Relaxed structures: I4/mcm Ta2Ni(110) on R3m GeTe(11-20)

5 cells of Ta2Ni(110) on 4 of GeTe(11-20), with [1-10] along [1-10-1]; the film is strained by +1.6% and −3.1% in the plane and +1.1% along its normal. The learned potential PET-MAD placed the film on the substrate, for up to three pairs of terminations. DFT then relaxed up to 6 Å on each side of the interface, with the rest of the substrate held and the rest of the film rigid, and the same atoms of each slab alone.

The strained slab of I4/mcm Ta2Ni(110) alone (30 Ni and 60 Ta atoms), relaxed in r2SCAN+rVV10:
90
Lattice="-8.639 0 0 3.7575 -12.0039 0 0 0 25.6" pbc="T T F"
Ta -4.895 -10.033 7.103
Ta -2.191 -10.016 7.104
Ta -0.464 -7.632 7.103
Ta 2.24 -7.615 7.104
Ta -4.671 -5.231 7.103
Ta -1.967 -5.214 7.104
Ta -6.173 -2.813 7.104
Ta -0.238 -2.831 7.103
Ta -4.444 -0.429 7.103
Ta -1.74 -0.412 7.104
Ta 0.777 -10.024 8.142
Ta -3.431 -7.623 8.142
Ta 1.001 -5.222 8.142
Ta -3.206 -2.822 8.142
Ta -7.413 -0.421 8.142
Ni -1.439 -11.225 9.174
Ni 2.88 -11.224 9.211
Ni -5.646 -8.824 9.173
Ni -1.327 -8.824 9.211
Ni -5.534 -6.423 9.211
Ni -1.215 -6.423 9.173
Ni -5.422 -4.022 9.173
Ni -1.102 -4.022 9.211
Ni -5.309 -1.621 9.211
Ni -0.99 -1.621 9.173
Ta -3.543 -10.024 9.933
Ta 0.889 -7.623 9.933
Ta -3.318 -5.223 9.933
Ta -7.525 -2.822 9.933
Ta -3.093 -0.421 9.933
Ta -0.6 -10.043 11.371
Ta 2.153 -10.005 11.37
Ta -4.807 -7.642 11.371
Ta -2.054 -7.604 11.37
Ta -6.261 -5.203 11.37
Ta -0.376 -5.242 11.371
Ta -4.583 -2.841 11.371
Ta -1.829 -2.803 11.37
Ta -6.037 -0.402 11.37
Ta -0.151 -0.44 11.371
Ta -3.542 -10.025 12.757
Ta 0.89 -7.624 12.757
Ta -3.318 -5.223 12.757
Ta -7.525 -2.823 12.757
Ta -3.093 -0.422 12.757
Ni -1.441 -11.223 13.579
Ni 2.879 -11.224 13.559
Ni -5.648 -8.823 13.579
Ni -1.328 -8.823 13.559
Ni -5.535 -6.422 13.559
Ni -1.216 -6.422 13.579
Ni -5.424 -4.021 13.579
Ni -1.103 -4.021 13.559
Ni -5.31 -1.621 13.559
Ni -0.992 -1.62 13.579
Ta 0.778 -10.022 14.356
Ta -3.429 -7.622 14.356
Ta 1.003 -5.221 14.356
Ta -3.204 -2.82 14.356
Ta -7.411 -0.419 14.356
Ta -4.924 -10.039 15.736
Ta -2.168 -10.01 15.733
Ta -0.492 -7.638 15.736
Ta 2.264 -7.609 15.733
Ta -4.699 -5.237 15.736
Ta -1.943 -5.208 15.733
Ta -6.15 -2.807 15.733
Ta -0.267 -2.836 15.736
Ta -4.474 -0.436 15.736
Ta -1.718 -0.407 15.733
Ta 0.773 -10.024 17.068
Ta -3.434 -7.623 17.068
Ta 0.998 -5.223 17.068
Ta -3.209 -2.822 17.068
Ta -7.416 -0.421 17.068
Ni -1.44 -11.225 17.946
Ni -5.648 -8.824 17.946
Ni -1.216 -6.423 17.946
Ni -5.423 -4.022 17.946
Ni -0.991 -1.622 17.946
Ni 2.878 -11.225 17.982
Ni -1.329 -8.824 17.982
Ni -5.536 -6.423 17.982
Ni -1.104 -4.023 17.982
Ni -5.311 -1.622 17.982
Ta -3.543 -10.024 18.431
Ta 0.889 -7.623 18.431
Ta -3.318 -5.222 18.431
Ta -7.525 -2.821 18.431
Ta -3.093 -0.421 18.431

The interface (44 Ge, 30 Ni, 60 Ta and 44 Te atoms), relaxed in r2SCAN+rVV10:
178
Lattice="-8.639 0 0 3.7575 -12.0039 0 0 0 48" pbc="T T F"
Te -5.096 -9.243 6.851
Te -0.777 -9.243 6.851
Te -4.815 -3.241 6.851
Te -0.496 -3.241 6.851
Ge -0.862 -11.936 7.12
Ge 3.458 -11.936 7.12
Ge -4.9 -5.934 7.12
Ge -0.581 -5.934 7.12
Ge -2.802 -9.067 8.731
Ge 1.518 -9.067 8.731
Ge -6.84 -3.065 8.731
Ge -2.521 -3.065 8.731
Te -2.798 -6.221 8.924
Te 1.522 -6.221 8.924
Te -6.836 -0.219 8.924
Te -2.517 -0.219 8.924
Te -5.059 -9.209 11.117
Te -0.74 -9.209 11.117
Te -4.778 -3.207 11.117
Te -0.459 -3.207 11.117
Ge -0.649 -11.926 11.196
Ge 3.671 -11.926 11.196
Ge -4.687 -5.924 11.196
Ge -0.368 -5.924 11.196
Ge -2.6 -9.016 13.181
Ge 1.72 -9.016 13.181
Te -2.748 -6.209 13.181
Te 1.571 -6.209 13.181
Ge -6.638 -3.014 13.181
Ge -2.319 -3.014 13.181
Te -6.787 -0.207 13.181
Te -2.467 -0.207 13.181
Te -5.049 -9.21 15.269
Te -0.729 -9.21 15.269
Ge -4.619 -6.015 15.269
Ge -0.3 -6.015 15.269
Te -4.768 -3.208 15.269
Te -0.448 -3.208 15.269
Ge -4.338 -0.013 15.269
Ge -0.019 -0.013 15.269
Ge -2.6 -9.016 17.358
Ge 1.72 -9.016 17.358
Te -2.748 -6.209 17.358
Te 1.571 -6.209 17.358
Ge -6.638 -3.014 17.358
Ge -2.319 -3.014 17.358
Te -6.787 -0.207 17.358
Te -2.467 -0.207 17.358
Te -5.049 -9.21 19.446
Te -0.729 -9.21 19.446
Ge -4.619 -6.015 19.446
Ge -0.3 -6.015 19.446
Te -4.768 -3.208 19.446
Te -0.448 -3.208 19.446
Ge -4.338 -0.013 19.446
Ge -0.019 -0.013 19.446
Ge -2.6 -9.016 21.534
Ge 1.72 -9.016 21.534
Te -2.748 -6.209 21.534
Te 1.571 -6.209 21.534
Ge -6.638 -3.014 21.534
Ge -2.319 -3.014 21.534
Te -6.787 -0.207 21.534
Te -2.467 -0.207 21.534
Te -4.697 -3.242 23.522
Te -0.369 -3.204 23.549
Te -4.995 -9.195 23.606
Te -0.697 -9.228 23.58
Ge -4.433 -0.08 23.698
Ge -4.607 -6.13 23.81
Ge -0.34 -6.045 23.792
Ge -0.072 -0.05 23.806
Ge -2.488 -2.894 25.326
Ge 1.522 -8.88 25.402
Ge -6.714 -2.917 25.388
Ge -2.575 -8.978 25.602
Te -2.546 -0.238 25.71
Te -2.626 -6.279 25.823
Te 1.586 -6.228 25.846
Te -6.703 -0.261 25.791
Te -5.236 -9.682 27.414
Te -4.698 -3.8 27.354
Te -0.452 -2.739 27.396
Te -0.691 -9.3 27.947
Ge -0.355 -4.795 29.016
Ge -4.512 -1.768 29.025
Ge 3.626 -11.768 29.123
Ni -2.83 -10.422 29.123
Ni 1.779 -8.12 29.08
Ge -4.707 -6.815 29.098
Ni -6.839 -5.715 29.09
Ni -2.529 -5.73 29.145
Ni -6.766 -3.277 29.066
Ni -2.472 -3.274 29.072
Ni -6.654 -0.825 29.127
Ni -2.324 -0.828 29.114
Ni 1.546 -10.414 29.154
Ni -2.63 -8.103 29.241
Ta -0.643 -11.383 30.024
Ta -0.37 -7.19 30.026
Ta -4.646 -4.384 30.076
Ta -0.233 -2.181 30.097
Ta -4.836 -9.24 30.175
Ta -3.583 -11.646 31.425
Ta -6.174 -6.892 31.426
Ta -1.742 -4.5 31.404
Ta 1.083 -4.464 31.386
Ta -5.959 -2.071 31.401
Ta -3.14 -2.067 31.418
Ta 2.236 -11.701 31.455
Ta -1.938 -9.274 31.496
Ta 0.861 -9.28 31.499
Ta -3.353 -6.845 31.464
Ta -0.663 -11.686 32.785
Ta -0.424 -6.862 32.781
Ta -4.644 -4.465 32.811
Ta -0.214 -2.074 32.82
Ta -4.862 -9.27 32.873
Ni -2.756 -10.479 33.643
Ni 1.553 -10.482 33.627
Ni -2.641 -8.066 33.626
Ni 1.669 -8.064 33.649
Ni -2.526 -5.67 33.637
Ni 1.774 -5.669 33.596
Ni -6.747 -3.27 33.617
Ni -2.425 -3.274 33.589
Ni -6.627 -0.869 33.599
Ni -2.325 -0.872 33.637
Ta -4.977 -11.673 34.431
Ta -0.545 -9.272 34.431
Ta -4.752 -6.871 34.431
Ta -0.32 -4.471 34.431
Ta -4.527 -2.07 34.431
Ta -2.038 -11.687 35.824
Ta 0.719 -11.66 35.824
Ta -3.488 -9.259 35.824
Ta 2.393 -9.286 35.824
Ta -1.814 -6.885 35.824
Ta 0.944 -6.858 35.824
Ta -6.021 -4.484 35.824
Ta -3.263 -4.457 35.824
Ta -7.47 -2.057 35.824
Ta -1.589 -2.083 35.824
Ta -4.976 -11.672 37.176
Ta -0.544 -9.271 37.176
Ta -4.751 -6.87 37.176
Ta -0.32 -4.469 37.176
Ta -4.527 -2.068 37.176
Ni -2.763 -10.472 38.018
Ni 1.556 -10.473 38.035
Ni -2.651 -8.072 38.035
Ni 1.669 -8.071 38.018
Ni -6.858 -5.671 38.035
Ni -2.538 -5.671 38.018
Ni -6.745 -3.27 38.018
Ni -2.426 -3.271 38.035
Ni -6.633 -0.87 38.035
Ni -2.313 -0.869 38.018
Ta -0.66 -11.673 38.79
Ta -4.867 -9.272 38.79
Ta -0.435 -6.871 38.79
Ta -4.642 -4.471 38.79
Ta -0.21 -2.07 38.79
Ta -3.582 -11.661 40.207
Ta 2.259 -11.685 40.211
Ta -1.948 -9.284 40.211
Ta 0.85 -9.26 40.207
Ta -6.155 -6.883 40.211
Ta -3.357 -6.859 40.207
Ta -1.723 -4.482 40.211
Ta 1.075 -4.459 40.207
Ta -5.93 -2.082 40.211
Ta -3.132 -2.058 40.207
Ta -0.666 -11.674 41.351
Ta -4.873 -9.273 41.351
Ta -0.441 -6.873 41.351
Ta -4.648 -4.472 41.351
Ta -0.216 -2.071 41.351

The strained slab of I4/mcm Ta2Ni(110) alone (30 Ni and 60 Ta atoms), relaxed in r2SCAN+rVV10:
90
Lattice="-8.639 0 0 3.7575 -12.0039 0 0 0 25.6" pbc="T T F"
Ni -2.74 -10.482 6.765
Ni 1.58 -10.482 6.809
Ni -2.627 -8.081 6.809
Ni 1.692 -8.081 6.765
Ni -6.834 -5.68 6.809
Ni -2.515 -5.68 6.765
Ni -6.722 -3.28 6.765
Ni -2.402 -3.28 6.809
Ni -6.61 -0.879 6.809
Ni -2.291 -0.879 6.765
Ta -0.636 -11.681 7.578
Ta -4.843 -9.281 7.578
Ta -0.411 -6.88 7.578
Ta -4.618 -4.479 7.578
Ta -0.187 -2.078 7.578
Ta -3.579 -11.659 8.897
Ta 2.307 -11.706 8.897
Ta -1.901 -9.306 8.897
Ta 0.852 -9.258 8.897
Ta -6.108 -6.905 8.897
Ta -3.355 -6.857 8.897
Ta -1.676 -4.504 8.897
Ta 1.077 -4.457 8.897
Ta -5.883 -2.103 8.897
Ta -3.13 -2.056 8.897
Ta -0.636 -11.683 10.279
Ta -4.843 -9.282 10.279
Ta -0.411 -6.881 10.279
Ta -4.618 -4.48 10.279
Ta -0.186 -2.079 10.279
Ni -2.74 -10.482 11.094
Ni 1.58 -10.482 11.056
Ni -2.627 -8.082 11.056
Ni 1.692 -8.081 11.094
Ni -6.834 -5.681 11.056
Ni -2.515 -5.681 11.094
Ni -6.722 -3.28 11.094
Ni -2.402 -3.28 11.055
Ni -6.609 -0.879 11.055
Ni -2.29 -0.879 11.094
Ta -4.955 -11.683 11.883
Ta -0.523 -9.282 11.883
Ta -4.73 -6.881 11.883
Ta -0.299 -4.48 11.883
Ta -4.506 -2.079 11.883
Ta -2.017 -11.696 13.276
Ta 0.741 -11.67 13.276
Ta -3.466 -9.269 13.276
Ta 2.415 -9.296 13.276
Ta -1.792 -6.895 13.276
Ta 0.966 -6.868 13.276
Ta -5.999 -4.494 13.276
Ta -3.241 -4.467 13.276
Ta -7.448 -2.067 13.276
Ta -1.567 -2.093 13.276
Ta -4.955 -11.681 14.628
Ta -0.523 -9.281 14.628
Ta -4.73 -6.88 14.628
Ta -0.298 -4.479 14.628
Ta -4.505 -2.078 14.628
Ni -2.741 -10.482 15.47
Ni 1.578 -10.483 15.487
Ni -2.629 -8.082 15.487
Ni 1.691 -8.081 15.47
Ni -6.836 -5.681 15.487
Ni -2.516 -5.68 15.47
Ni -6.723 -3.28 15.47
Ni -2.404 -3.28 15.487
Ni -6.611 -0.879 15.487
Ni -2.291 -0.879 15.47
Ta -0.638 -11.683 16.241
Ta -4.845 -9.282 16.241
Ta -0.413 -6.881 16.241
Ta -4.62 -4.48 16.241
Ta -0.188 -2.08 16.241
Ta -3.56 -11.671 17.659
Ta 2.281 -11.694 17.662
Ta -1.926 -9.294 17.662
Ta 0.872 -9.27 17.659
Ta -6.133 -6.893 17.662
Ta -3.335 -6.869 17.659
Ta -1.701 -4.492 17.662
Ta 1.097 -4.468 17.659
Ta -5.909 -2.091 17.662
Ta -3.111 -2.068 17.659
Ta -0.644 -11.684 18.803
Ta -4.851 -9.283 18.803
Ta -0.419 -6.882 18.803
Ta -4.627 -4.482 18.803
Ta -0.195 -2.081 18.803

The interface (44 Ge, 30 Ni, 60 Ta and 44 Te atoms), relaxed in r2SCAN+rVV10:
178
Lattice="-8.639 0 0 3.7575 -12.0039 0 0 0 48" pbc="T T F"
Te -5.096 -9.243 6.852
Te -0.777 -9.243 6.852
Te -4.815 -3.241 6.852
Te -0.496 -3.241 6.852
Ge -0.862 -11.936 7.121
Ge 3.458 -11.936 7.121
Ge -4.9 -5.934 7.121
Ge -0.581 -5.934 7.121
Ge -2.802 -9.067 8.732
Ge 1.518 -9.067 8.732
Ge -6.84 -3.065 8.732
Ge -2.521 -3.065 8.732
Te -2.798 -6.221 8.926
Te 1.522 -6.221 8.926
Te -6.836 -0.219 8.926
Te -2.517 -0.219 8.926
Te -5.059 -9.209 11.119
Te -0.74 -9.209 11.119
Te -4.778 -3.207 11.119
Te -0.459 -3.207 11.119
Ge -0.649 -11.926 11.198
Ge 3.671 -11.926 11.198
Ge -4.687 -5.924 11.198
Ge -0.368 -5.924 11.198
Ge -2.6 -9.016 13.182
Ge 1.72 -9.016 13.182
Te -2.748 -6.209 13.182
Te 1.571 -6.209 13.182
Ge -6.638 -3.014 13.182
Ge -2.319 -3.014 13.182
Te -6.787 -0.207 13.182
Te -2.467 -0.207 13.182
Te -5.049 -9.21 15.271
Te -0.729 -9.21 15.271
Ge -4.619 -6.015 15.271
Ge -0.3 -6.015 15.271
Te -4.768 -3.208 15.271
Te -0.448 -3.208 15.271
Ge -4.338 -0.013 15.271
Ge -0.019 -0.013 15.271
Ge -2.6 -9.016 17.359
Ge 1.72 -9.016 17.359
Te -2.748 -6.209 17.359
Te 1.571 -6.209 17.359
Ge -6.638 -3.014 17.359
Ge -2.319 -3.014 17.359
Te -6.787 -0.207 17.359
Te -2.467 -0.207 17.359
Te -5.049 -9.21 19.447
Te -0.729 -9.21 19.447
Ge -4.619 -6.015 19.447
Ge -0.3 -6.015 19.447
Te -4.768 -3.208 19.447
Te -0.448 -3.208 19.447
Ge -4.338 -0.013 19.447
Ge -0.019 -0.013 19.447
Ge -2.6 -9.016 21.536
Ge 1.72 -9.016 21.536
Te -2.748 -6.209 21.536
Te 1.571 -6.209 21.536
Ge -6.638 -3.014 21.536
Ge -2.319 -3.014 21.536
Te -6.787 -0.207 21.536
Te -2.467 -0.207 21.536
Ge 3.672 -11.958 23.634
Te -0.742 -9.232 23.587
Ge -4.492 -0.038 23.644
Te -5.102 -9.187 23.726
Ge -4.586 -6.079 23.665
Te -4.734 -3.214 23.678
Te -0.545 -3.242 23.821
Ge -0.201 -6.008 24.151
Ge -2.818 -8.999 25.361
Ge -6.857 -2.924 25.453
Te -6.784 -0.23 25.558
Te -2.628 -6.276 25.667
Te -2.63 -0.166 25.672
Ge -2.592 -2.867 25.769
Te 1.718 -5.942 26.331
Ge 1.152 -8.627 26.423
Te -5.119 -9.094 27.765
Ge 3.462 -11.79 28.065
Te -0.263 -3.192 28.109
Te -5.467 -2.924 28.251
Te -1.911 -10.279 28.393
Ge -2.725 -0.63 28.632
Ge 0.474 -7.812 28.703
Ge -3.202 -5.53 28.713
Ta 1.506 -5.384 29.445
Ta -2.719 -3.085 29.564
Ta 1.429 -10.2 29.713
Ta -2.953 -7.92 29.717
Ta -6.844 -0.66 29.662
Ni -0.778 -6.599 30.249
Ni -0.757 -11.494 30.268
Ni -5.038 -6.627 30.297
Ni -4.918 -4.281 30.311
Ni -0.43 -1.841 30.261
Ni -0.766 -9.056 30.366
Ni -5.091 -9.034 30.374
Ni -0.557 -4.252 30.38
Ni -4.737 -1.854 30.438
Ni 3.504 -11.435 30.452
Ta 1.42 -7.746 31.214
Ta -6.997 -3.063 31.194
Ta -2.953 -10.299 31.251
Ta -2.778 -5.43 31.318
Ta -2.494 -0.668 31.311
Ta -1.496 -7.83 32.538
Ta -5.722 -5.44 32.518
Ta -1.271 -3.025 32.544
Ta -0.049 -10.262 32.562
Ta 2.716 -10.21 32.584
Ta -4.266 -7.855 32.556
Ta 0.152 -5.465 32.562
Ta -4.06 -3.071 32.573
Ta -8.225 -0.677 32.568
Ta -5.462 -0.609 32.556
Ta -2.991 -10.242 33.994
Ta 1.437 -7.834 33.969
Ta -2.775 -5.442 34.007
Ta -6.978 -3.042 33.96
Ta -2.547 -0.649 34.005
Ni -0.892 -11.444 34.789
Ni 3.429 -11.445 34.769
Ni -5.099 -9.044 34.789
Ni -0.779 -9.044 34.769
Ni -4.986 -6.643 34.769
Ni -0.667 -6.643 34.789
Ni -4.874 -4.242 34.789
Ni -0.554 -4.242 34.769
Ni -4.761 -1.842 34.769
Ni -0.442 -1.841 34.789
Ta 1.327 -10.245 35.591
Ta -2.88 -7.845 35.591
Ta 1.552 -5.444 35.591
Ta -2.655 -3.043 35.591
Ta -6.862 -0.642 35.591
Ta -4.366 -10.259 36.942
Ta -1.625 -10.231 36.943
Ta 0.066 -7.858 36.942
Ta -5.832 -7.83 36.943
Ta -4.141 -5.457 36.942
Ta -1.4 -5.43 36.943
Ta 0.291 -3.056 36.942
Ta -5.607 -3.029 36.943
Ta -3.916 -0.656 36.942
Ta -1.175 -0.628 36.943
Ta 1.325 -10.245 38.381
Ta -2.882 -7.844 38.381
Ta 1.55 -5.443 38.381
Ta -2.657 -3.043 38.381
Ta -6.864 -0.642 38.381
Ni -0.89 -11.445 39.103
Ni 3.429 -11.445 39.117
Ni -5.098 -9.044 39.103
Ni -0.778 -9.045 39.117
Ni -4.985 -6.644 39.117
Ni -0.666 -6.644 39.103
Ni -4.873 -4.243 39.103
Ni -0.553 -4.243 39.117
Ni -4.76 -1.842 39.117
Ni -0.441 -1.842 39.103
Ta -2.992 -10.245 40.152
Ta 1.439 -7.844 40.152
Ta -2.768 -5.443 40.152
Ta -6.975 -3.042 40.152
Ta -2.543 -0.641 40.152
Ta -0.004 -10.255 41.175
Ta 2.657 -10.233 41.175
Ta -4.211 -7.854 41.175
Ta -1.55 -7.832 41.175
Ta 0.221 -5.454 41.175
Ta -5.757 -5.432 41.175
Ta -3.987 -3.053 41.175
Ta -1.325 -3.031 41.175
Ta -8.194 -0.652 41.175
Ta -5.532 -0.63 41.175

The strained slab of I4/mcm Ta2Ni(110) alone (30 Ni and 60 Ta atoms), relaxed in r2SCAN+rVV10:
90
Lattice="-8.639 0 0 3.7575 -12.0039 0 0 0 25.6" pbc="T T F"
Ta 1.31 -10.25 7.091
Ta -2.897 -7.85 7.091
Ta 1.535 -5.449 7.091
Ta -2.672 -3.048 7.091
Ta -6.88 -0.647 7.091
Ni -0.906 -11.451 7.574
Ni 3.413 -11.451 7.62
Ni -5.113 -9.05 7.574
Ni -0.794 -9.05 7.62
Ni -5.001 -6.649 7.62
Ni -0.682 -6.649 7.574
Ni -4.889 -4.249 7.574
Ni -0.569 -4.249 7.62
Ni -4.776 -1.848 7.62
Ni -0.457 -1.848 7.574
Ta -3.01 -10.251 8.489
Ta 1.422 -7.849 8.49
Ta -2.785 -5.449 8.489
Ta -6.992 -3.048 8.489
Ta -2.561 -0.647 8.489
Ta -0.065 -10.271 9.82
Ta 2.684 -10.23 9.82
Ta -4.272 -7.87 9.82
Ta -1.523 -7.829 9.82
Ta 0.16 -5.47 9.82
Ta -5.73 -5.428 9.82
Ta -4.047 -3.069 9.82
Ta -1.299 -3.027 9.82
Ta -8.254 -0.668 9.82
Ta -5.506 -0.627 9.82
Ta -3.01 -10.251 11.245
Ta 1.422 -7.85 11.245
Ta -2.785 -5.449 11.245
Ta -6.992 -3.048 11.245
Ta -2.56 -0.647 11.245
Ni -0.907 -11.45 12.045
Ni 3.414 -11.451 12.025
Ni -5.114 -9.05 12.045
Ni -0.793 -9.05 12.025
Ni -5 -6.649 12.025
Ni -0.682 -6.649 12.045
Ni -4.889 -4.248 12.045
Ni -0.569 -4.248 12.025
Ni -4.776 -1.848 12.025
Ni -0.457 -1.847 12.045
Ta 1.313 -10.251 12.847
Ta -2.894 -7.851 12.847
Ta 1.538 -5.45 12.847
Ta -2.669 -3.049 12.847
Ta -6.876 -0.648 12.847
Ta -4.38 -10.265 14.198
Ta -1.64 -10.237 14.199
Ta 0.052 -7.864 14.198
Ta -5.847 -7.837 14.199
Ta -4.155 -5.463 14.198
Ta -1.415 -5.436 14.199
Ta 0.276 -3.062 14.198
Ta -5.622 -3.035 14.199
Ta -3.931 -0.662 14.198
Ta -1.19 -0.634 14.199
Ta 1.311 -10.251 15.637
Ta -2.897 -7.85 15.637
Ta 1.535 -5.449 15.637
Ta -2.672 -3.049 15.637
Ta -6.879 -0.648 15.637
Ni -0.905 -11.451 16.359
Ni 3.414 -11.451 16.372
Ni -5.112 -9.05 16.359
Ni -0.793 -9.051 16.372
Ni -5 -6.65 16.372
Ni -0.68 -6.65 16.359
Ni -4.887 -4.249 16.359
Ni -0.568 -4.249 16.372
Ni -4.775 -1.848 16.372
Ni -0.455 -1.848 16.359
Ta -3.007 -10.251 17.407
Ta 1.425 -7.85 17.407
Ta -2.782 -5.449 17.407
Ta -6.989 -3.048 17.407
Ta -2.557 -0.647 17.407
Ta -0.019 -10.261 18.431
Ta 2.642 -10.239 18.431
Ta -4.226 -7.861 18.431
Ta -1.565 -7.838 18.431
Ta 0.206 -5.46 18.431
Ta -5.772 -5.438 18.431
Ta -4.001 -3.059 18.431
Ta -1.34 -3.037 18.431
Ta -8.208 -0.658 18.431
Ta -5.547 -0.636 18.431
